Relaxed structures: amorphous Fe65B21Ni14

A learned potential made each cell by melting and quenching, and DFT then relaxed it at 0 K.

A cell of the glass, with its volume free (B20Fe63Ni14), relaxed in r2SCAN:
97
Lattice="10.0149 0 0 0 10.0149 0 0 0 10.0149" pbc="T T T"
Fe 5.989 0.349 0.036
B 4.383 5.088 0.1
Fe 1.243 1.25 0.373
Fe 3.665 7.045 0.426
Fe 3.997 2.139 0.505
Fe 6.859 2.343 0.783
Fe 7.308 8.48 0.786
Fe 5.867 6.285 1.044
Fe 7.91 4.541 1.121
Fe 0.008 8.844 1.129
Fe 2.836 4.737 1.324
Fe 1.365 6.802 1.259
Ni 4.768 8.8 1.559
Fe 9.256 2.636 1.794
Fe 5.156 3.93 1.93
Fe 8.578 6.691 1.864
Fe 7.96 0.439 2.034
Fe 1.741 2.797 2.009
Fe 0.473 4.918 2.238
Ni 3.001 0.591 2.315
Fe 5.405 0.985 2.3
Ni 2.614 8.243 2.46
Fe 0.542 0.6 2.611
B 3.667 2.528 2.608
B 8.424 8.53 2.788
Ni 4.209 6.385 2.91
Fe 6.314 7.9 2.976
Fe 6.991 2.752 3.105
B 2.192 6.003 3.056
Ni 6.594 5.462 3.217
B 0.376 3.273 3.549
Fe 0.4 7.346 3.451
Ni 3.139 4.211 3.66
Fe 8.751 4.673 3.798
Ni 8.981 1.787 4.018
Fe 6.892 0.016 4.064
Fe 4.32 9.055 4.114
Fe 1.951 9.588 4.347
Fe 4.421 1.667 4.351
Fe 1.847 2.035 4.358
Fe 9.316 9.433 4.404
Fe 7.936 7.279 4.559
Fe 5.282 3.98 4.708
Fe 2.604 7.181 4.802
Fe 1.171 5.083 4.875
B 6.352 1.853 5.033
B 6.047 8.323 5.143
B 7.081 5.467 5.228
Fe 5.125 6.415 5.208
Fe 7.492 3.428 5.34
B 9.9 6.841 5.315
B 0.832 8.302 5.495
Fe 9.968 3.102 5.64
B 7.482 9.048 5.837
Fe 3.028 3.458 6.004
Fe 5.656 0.205 6.073
Fe 0.538 0.46 6.247
Fe 3.168 0.829 6.205
Fe 8.068 1.096 6.201
Fe 8.891 5.405 6.264
B 1.485 2.224 6.545
B 4.584 4.677 6.621
Ni 3.056 5.922 6.75
Fe 9.157 8.411 6.705
Fe 5.288 2.554 6.821
Fe 4.563 8.208 6.806
Fe 6.931 7.137 6.902
B 8.46 3.289 7.025
Fe 2.242 8.715 6.984
Fe 6.532 4.703 7.139
Fe 0.805 6.697 7.253
Fe 1.143 4.217 7.48
B 9.046 0.182 7.857
B 8.794 6.566 7.916
Fe 7.061 9.475 8.028
Fe 9.834 2.147 8.071
Fe 4.558 0.476 8.157
Fe 2.392 1.78 8.303
Ni 7.295 2.167 8.347
Fe 4.905 6.024 8.341
B 3.272 7.374 8.303
Fe 3.894 3.747 8.428
Fe 8.542 4.495 8.588
Ni 0.824 9.861 8.621
B 5.382 2.206 8.978
Ni 2.321 5.508 9.127
Fe 9.029 8.288 9.05
Ni 1.599 7.835 9.245
Ni 5.323 8.221 9.185
Ni 7.299 6.478 9.265
Fe 6.059 4.128 9.513
Fe 9.84 6.07 9.737
B 8.597 2.828 9.793
Fe 8.729 0.7 9.88
B 2.368 3.189 9.911
Fe 0.442 3.758 9.961
Fe 3.106 9.636 9.97

A cell of the glass, with its volume free (B22Fe67Ni14), relaxed in r2SCAN:
103
Lattice="10.2199 0 0 0 10.2199 0 0 0 10.2199" pbc="T T T"
Fe 5.994 6.972 0.068
B 5.676 9.044 0.127
Fe 8.562 6.979 0.154
Fe 1.984 4.683 0.725
Fe 2.796 2.143 0.763
B 7.054 3.658 0.779
Fe 3.641 8.476 0.843
Ni 1.301 9.966 0.807
Fe 5.388 2.324 0.949
Fe 7.743 9.178 1.111
Fe 0.466 2.54 1.192
B 2.345 6.758 1.31
B 9.798 8.365 1.332
Fe 4.212 5.996 1.379
Fe 7.784 1.712 1.541
B 3.137 0.14 1.701
Fe 5.416 0.042 1.837
Fe 8.798 4.411 1.976
Ni 6.377 5.22 2.009
Fe 0.225 6.365 2.027
Fe 9.611 0.18 2.139
Fe 3.851 3.886 2.196
Fe 5.659 7.881 2.221
B 6.882 3.334 2.492
B 0.664 4.244 2.524
Fe 8.166 6.956 2.474
Fe 1.561 8.339 2.486
B 3.507 7.354 2.675
B 6.069 1.688 2.851
Fe 1.508 0.85 3.035
Fe 3.843 1.649 3.079
Fe 2.253 5.536 3.134
Ni 7.493 10.097 3.394
Ni 9.915 2.599 3.477
Fe 3.696 9.351 3.485
B 6.643 6.535 3.655
Fe 9.578 8.462 3.666
Fe 5.453 3.375 3.926
Fe 4.708 6.007 3.857
B 0.862 6.978 3.983
Fe 7.674 2.146 4.084
Fe 1.889 3.198 4.114
Ni 10.093 5.187 4.187
B 3.64 4.337 4.275
Fe 7.468 4.668 4.284
Fe 6.137 8.416 4.475
Ni 2.764 7.39 4.586
Fe 5.464 0.757 4.676
Ni 9.613 0.492 4.778
Ni 1.336 9.123 4.807
B 8.08 9.051 5.034
Fe 8.293 6.918 5.131
Fe 2.613 0.804 5.174
B 0.503 2.027 5.41
B 6.316 6.314 5.364
Ni 3.779 2.841 5.623
Ni 8.753 3.111 5.848
Fe 2.615 5.305 5.806
Fe 4.152 9.329 5.93
B 9.205 5.208 6.014
Fe 0.381 6.96 5.972
Fe 7.621 0.618 6.079
Fe 5.006 4.786 6.108
Fe 4.614 7.115 6.092
Fe 6.227 2.652 6.221
Fe 0.723 4.03 6.236
B 4.509 1.231 6.479
Fe 6.761 8.127 6.709
Fe 7.309 5.064 6.811
Fe 9.084 8.926 6.827
Fe 1.959 2.214 6.991
Fe 2.494 7.799 6.981
Fe 1.036 9.853 6.969
Fe 9.7 1.438 7.432
B 3.56 6.062 7.465
Fe 5.891 0.126 7.569
Fe 3.232 0.267 7.752
Fe 8.984 6.651 7.913
B 0.565 7.856 7.922
B 5.855 4.01 7.991
Fe 9.332 4.219 7.975
B 8.047 0.168 8.209
Fe 7.455 2.409 8.233
Fe 3.433 4.122 8.181
Fe 1.422 5.79 8.17
Fe 5.558 6.079 8.165
Fe 4.883 2.188 8.419
Fe 4.63 8.414 8.461
B 2.929 2.09 8.898
Ni 7.233 8.603 8.95
Fe 1.148 3.324 9.001
Fe 1.249 0.947 9.117
Fe 2.152 8.859 9.052
Fe 9.688 9.075 9.214
Fe 7.358 4.969 9.38
Fe 3.377 6.48 9.499
Ni 6.63 0.621 9.818
Fe 4.076 0.351 9.927
Fe 9.159 0.985 9.901
Fe 5.087 4.363 10.041
Ni 8.79 3.201 10.072
Ni 10.002 5.153 10.051
Fe 0.893 7.29 10.137

A cell of the glass, with its volume free (B20Fe63Ni14), relaxed in r2SCAN:
97
Lattice="10.0406 0 0 0 10.0406 0 0 0 10.0406" pbc="T T T"
Fe 9.89 1.466 0.05
Fe 5.954 7.322 0.258
Fe 5.851 3.289 0.406
Ni 0.131 4.279 0.48
Fe 0.625 9.13 0.531
Fe 2.869 0.433 0.566
B 2.625 8.325 0.848
B 5.019 0.938 0.863
Ni 8.182 2.968 0.883
Fe 8.436 7.903 0.979
Ni 2.542 4.815 1.114
Fe 7.519 5.5 1.089
Fe 1.227 6.903 1.32
Fe 6.639 9.509 1.381
Ni 3.713 2.661 1.46
B 9.544 5.85 1.549
Ni 4.423 8.724 1.546
Fe 5.005 5.14 1.63
B 0.861 0.5 1.94
Fe 8.786 0.546 1.946
Ni 6.412 1.779 2.203
Ni 0.612 2.52 2.22
B 6.811 3.826 2.252
B 2.275 1.22 2.553
Fe 6.237 7.285 2.639
Fe 3.48 6.784 2.692
Fe 8.9 4.222 2.777
B 3.389 4.347 2.769
Fe 2.311 9.11 2.764
Fe 4.275 0.743 2.874
Fe 10.006 8.662 2.889
Fe 1.181 4.991 3.107
Fe 8.622 6.695 3.158
B 9.036 2.101 3.403
Fe 5.039 3.298 3.426
B 7.615 1.084 3.538
Fe 6.621 5.233 3.736
Fe 7.733 9.062 3.712
Fe 2.687 2.666 3.837
Fe 4.86 8.689 4.005
Fe 0.691 0.863 4.098
Fe 7.392 3.057 4.34
B 1.175 8.896 4.506
Fe 3.587 4.838 4.747
Fe 5.906 0.795 4.767
B 9.504 9.394 4.834
Fe 0.037 3.135 4.872
Fe 3.022 0.056 4.962
Fe 8.879 5.187 5.033
Fe 2.668 7.554 4.993
Fe 7.157 7.189 5.135
B 5.596 4.059 5.216
Fe 9.753 7.435 5.203
B 1.874 3.833 5.26
Ni 4.974 6.541 5.274
Fe 8.468 1.063 5.382
Ni 1.324 5.657 5.39
Fe 1.962 1.987 6.127
Fe 4.334 2.446 6.064
B 6.479 2.572 6.082
Fe 6.993 4.967 6.442
Ni 4.923 8.821 6.383
Fe 7.949 9.052 6.391
B 0.072 1.582 6.51
Fe 0.869 9.575 6.469
Fe 8.444 3.016 6.792
B 2.843 8.626 6.765
Fe 4.754 4.69 7.045
Ni 2.459 4.271 7.086
Fe 9.965 5.061 7.194
Fe 1.15 7.208 7.227
Fe 6.122 0.698 7.274
Fe 8.452 6.844 7.305
Fe 3.512 0.442 7.394
Fe 3.587 6.754 7.495
Fe 6.054 7.113 7.577
Fe 8.776 0.808 7.942
B 2.785 2.51 7.943
Fe 0.432 2.981 8.116
Ni 6.36 3.037 8.064
Fe 1.408 0.823 8.427
Fe 9.637 8.72 8.496
Fe 8.17 4.611 8.838
Fe 2.251 8.547 8.837
Fe 7.228 8.846 8.826
B 8.38 2.586 8.919
Fe 1.743 5.503 8.98
Fe 4.414 1.812 9.06
Ni 5.903 5.307 9.105
Ni 3.843 4.178 9.171
B 7.597 6.692 9.234
Fe 4.892 9.37 9.265
Fe 9.73 6.538 9.496
Fe 6.902 1.155 9.729
Fe 1.995 2.813 9.912
Fe 3.658 6.707 10.011
B 8.575 9.823 10.033

A cell of the glass, with its volume free (B22Fe67Ni14), relaxed in r2SCAN:
103
Lattice="10.2179 0 0 0 10.2179 0 0 0 10.2179" pbc="T T T"
Fe 0.874 6.203 0.114
Fe 2.816 1.992 0.21
Fe 5.26 2.641 0.349
B 6.974 4.748 0.331
Fe 9.108 4.737 0.298
Fe 3.015 9.482 0.333
Fe 6.514 6.806 0.427
Fe 6.767 0.355 0.555
Ni 9.026 7.265 0.557
Fe 0.873 0.594 0.882
Fe 9.153 9.575 1.136
Fe 5.082 4.921 1.319
Fe 5.213 8.801 1.294
Fe 8.608 1.737 1.415
Fe 1.422 4.276 1.402
Fe 2.932 6.619 1.43
B 7.443 8.443 1.418
B 3.552 3.491 1.475
Fe 1.068 8.238 1.524
B 0.56 2.406 1.765
Ni 4.509 0.814 1.911
B 9.973 5.936 1.915
B 5.072 6.8 1.889
Fe 7.144 3.562 1.984
B 6.423 1.638 2.238
Fe 7.871 5.852 2.205
B 3.088 8.417 2.38
Fe 2.349 2.368 2.72
Fe 9.565 3.81 2.672
B 0.252 9.609 2.843
Fe 2.296 10.198 2.782
Fe 7.379 10.067 2.865
Fe 4.882 2.949 3.011
Ni 1.284 6.197 3.146
Ni 6.487 7.693 3.093
Fe 9.113 7.938 3.079
Fe 3.138 4.642 3.185
Fe 10.119 1.329 3.307
Fe 5.983 5.371 3.517
Fe 3.913 6.84 3.599
B 3.642 1.186 3.776
Fe 7.91 2.05 3.818
B 7.8 4.316 3.83
Fe 4.533 9.182 3.807
Fe 9.37 5.689 4.107
Fe 1.614 8.391 4.178
Fe 5.626 0.972 4.369
Ni 1.124 3.976 4.369
B 4.473 4.857 4.726
Fe 1.622 1.391 4.927
Fe 6.216 3.369 4.942
Fe 9.678 9.769 4.894
B 0.773 6.559 5.008
Fe 7.215 8.975 4.998
Fe 3.529 2.909 5.102
Ni 9.007 3.534 5.361
Fe 5.491 7.011 5.403
Fe 3.532 0.227 5.632
Fe 7.533 5.545 5.648
Fe 2.638 5.646 5.624
Fe 9.098 7.473 5.68
Ni 3.367 8.134 5.834
Fe 7.373 1.156 5.987
Fe 9.863 1.567 6.438
Fe 1.058 7.895 6.539
Fe 1.513 3.336 6.638
Fe 0.058 5.357 6.56
Fe 5.455 9.474 6.64
Ni 5.072 1.896 6.707
Ni 4.764 4.46 6.655
B 2.813 1.687 6.865
Fe 1.391 10.109 6.968
Fe 7.091 3.511 7.17
Ni 7.08 7.654 7.15
Fe 8.696 9.594 7.212
B 6.241 5.761 7.253
Fe 4.329 6.728 7.488
B 3.057 4.856 7.721
B 8.198 1.778 7.777
Fe 9.406 3.512 7.976
Fe 1.771 6.382 8.174
Fe 9.474 7.386 8.165
Ni 2.879 8.539 8.218
Ni 3.725 0.521 8.275
Fe 3.583 2.974 8.322
Fe 6.426 0.886 8.462
B 5.642 2.841 8.473
Fe 1.295 1.527 8.602
Fe 7.846 5.609 8.649
B 9.995 5.471 8.695
B 6.085 6.922 8.694
Fe 1.326 4.118 8.898
Fe 5.523 4.808 9.015
Fe 5.293 8.929 9.03
Fe 9.075 0.741 9.256
Ni 0.632 8.997 9.255
Fe 7.681 8.705 9.401
Ni 7.525 2.937 9.583
Fe 4.212 6.947 9.818
B 2.16 7.695 9.892
Fe 3.265 4.693 10.023
B 4.702 0.512 10.089
Fe 10.172 2.739 10.165
